Relaxed surfaces of BaMg2O3 (Immm)

Miller indices refer to the conventional cell with roughly a = 3.6 Å, b = 4.2 Å, c = 10.6 Å. A slab's termination, or an adsorbate's site, needn't be the most stable one. Unless it was free, the lattice is the bulk crystal's, which may come from another functional.

A (001) slab (3 Ba, 6 Mg and 9 O atoms), relaxed in r2SCAN with the first 6 atoms held:
18
Lattice="3.5932 0 0 0 4.1747 0 0 0 29.647" pbc="T T F"
Mg 1.797 2.087 13.19
O 1.797 0 13.456
O 0 2.087 14.169
Mg 0 0 14.435
O 0 0 16.457
Ba 1.797 2.087 16.457
Mg 0 0 8.048
O 0 2.087 8.141
O 1.797 0 8.913
Mg 1.797 2.087 9.055
Ba 0 0 11.199
O 1.797 2.087 11.156
Mg 0 0 18.481
O 0 2.087 18.733
O 1.797 0 19.483
Mg 1.797 2.087 19.734
O 1.797 2.087 21.732
Ba 0 0 21.757

A (011) slab (8 Ba, 16 Mg and 24 O atoms), relaxed in r2SCAN:
48
Lattice="5.9637 0 0 -2.165 6.8526 0 0 0 31.3331" pbc="T T F"
Ba 3.631 6.787 8.115
O 3.226 0.927 8.74
O 2.142 4.525 8.818
Mg 2.07 2.544 9.173
Mg 0.836 5.9 9.307
O 0.242 1.796 9.761
O -0.996 5.504 9.835
Mg 4.356 1.408 10.54
Mg 3.272 4.771 10.574
O 2.954 2.805 10.971
O 1.882 6.262 10.991
Ba 1.447 0.471 11.805
Ba 0.352 3.859 11.754
O 4.879 1.56 12.609
O 3.789 4.948 12.624
Mg 3.444 2.973 12.992
Mg 2.37 6.4 12.981
O 1.642 2.434 13.722
O 0.579 5.807 13.726
Mg -0.142 1.849 14.467
Mg -1.22 5.257 14.466
O 4.4 3.271 14.836
O 3.34 6.711 14.817
Ba 2.918 0.921 15.675
Ba 1.845 4.352 15.658
O 0.362 2.002 16.497
O -0.743 5.414 16.516
Mg 0.019 0.015 16.867
Mg -1.06 3.424 16.866
O 3.12 2.839 17.611
O 2.019 6.318 17.607
Mg 1.318 2.3 18.341
Mg 0.227 5.725 18.352
O 0.973 0.325 18.71
O -0.117 3.713 18.724
Ba 3.316 4.802 19.528
Ba 4.41 1.414 19.579
O 0.716 5.864 20.342
O 1.809 2.468 20.362
Mg 1.49 0.502 20.759
Mg 0.406 3.865 20.793
O 3.593 6.621 21.498
O 4.52 3.477 21.573
Mg 1.761 6.225 22.026
Mg 2.692 2.728 22.16
O 2.621 0.747 22.515
O 1.536 4.345 22.593
Ba -1.034 5.338 23.219

A (010) slab (5 Ba, 10 Mg and 15 O atoms), relaxed in r2SCAN:
30
Lattice="3.5932 0 0 0 10.5794 0 0 0 24.1494" pbc="T T F"
Ba 0 0 7.94
O 1.797 2.269 7.86
O 1.797 8.311 7.86
Mg 0 3.342 7.975
Mg 0 7.238 7.975
O 0 5.29 8.074
O 1.797 0 9.902
Mg 1.797 2.023 9.975
O 0 2.938 10.004
Ba 1.797 5.29 9.962
O 0 7.642 10.004
Mg 1.797 8.556 9.975
Ba 0 0 12.075
O 1.797 2.23 12.075
Mg 0 3.261 12.075
O 0 5.29 12.075
Mg 0 7.318 12.075
O 1.797 8.35 12.075
O 0 2.938 14.145
O 0 7.642 14.145
O 1.797 0 14.248
Mg 1.797 2.023 14.175
Ba 1.797 5.29 14.188
Mg 1.797 8.556 14.175
O 0 5.29 16.076
Ba 0 0 16.21
Mg 0 3.342 16.174
Mg 0 7.238 16.174
O 1.797 2.269 16.29
O 1.797 8.311 16.29

A (105) slab (12 Ba, 24 Mg and 36 O atoms), relaxed in r2SCAN:
72
Lattice="8.3494 0 0 -2.0873 10.4248 0 0 0 26.7396" pbc="T T F"
Ba 6.262 10.21 8.022
O 2.066 4.616 8.723
O 0.001 2.515 8.809
O 6.29 4.623 8.785
O -0.203 8.869 8.835
O 4.387 8.867 8.834
Mg 2.143 2.649 8.868
O 4.176 2.671 8.928
Mg 6.209 2.66 8.881
Mg 0.028 4.563 9.004
Mg 4.141 4.636 9.002
Ba 2.094 7.625 9.259
Ba 6.29 7.173 9.727
O 2.082 1.55 10.503
O 6.27 1.552 10.507
Mg 0.017 9.903 10.533
Mg 4.164 9.903 10.53
O 0.038 5.73 10.629
O 4.127 5.809 10.586
Mg 4.175 1.576 10.657
Mg 0.003 1.651 10.741
O 2.089 9.988 10.789
O 6.264 10.086 10.796
Ba 2.109 4.36 11.632
Ba 6.236 4.238 11.701
Mg 0.03 6.809 12.345
Mg 4.143 6.837 12.316
O -0.009 8.858 12.304
O 4.185 8.868 12.309
O -0.006 2.718 12.445
O 4.181 2.666 12.445
Mg 2.089 8.981 12.516
Mg 6.261 8.992 12.51
O 6.269 6.937 12.586
O 2.081 6.969 12.695
Ba 2.103 1.175 13.35
Ba 6.246 1.097 13.39
O 4.181 5.728 14.045
Mg 0.001 3.705 14.23
Mg 4.173 3.716 14.223
O -0.007 5.76 14.154
O 2.081 10.03 14.294
O 6.268 9.978 14.295
O 2.077 3.829 14.431
O 6.271 3.839 14.435
Mg 2.119 5.859 14.424
Mg 6.232 5.888 14.395
Ba 0.026 8.459 15.038
Ba 4.154 8.337 15.108
O -0.002 2.611 15.944
Mg -0.003 0.621 15.999
O 4.173 2.708 15.95
Mg 4.175 0.696 16.083
O 6.224 6.967 16.111
O 2.079 0.72 16.232
O 6.267 0.722 16.237
Mg 2.098 2.793 16.209
Mg 6.245 2.794 16.207
O 2.135 6.887 16.154
Ba -0.028 5.524 17.012
Ba 4.168 5.072 17.481
Mg 2.121 8.061 17.737
Mg 6.234 8.133 17.735
O 2.086 10.026 17.812
O 1.875 3.83 17.906
O 6.465 3.828 17.904
Mg 0.053 10.037 17.859
Mg 4.119 10.048 17.871
O 6.261 10.181 17.931
O -0.028 8.074 17.955
O 4.196 8.081 18.017
Ba 0 2.487 18.717
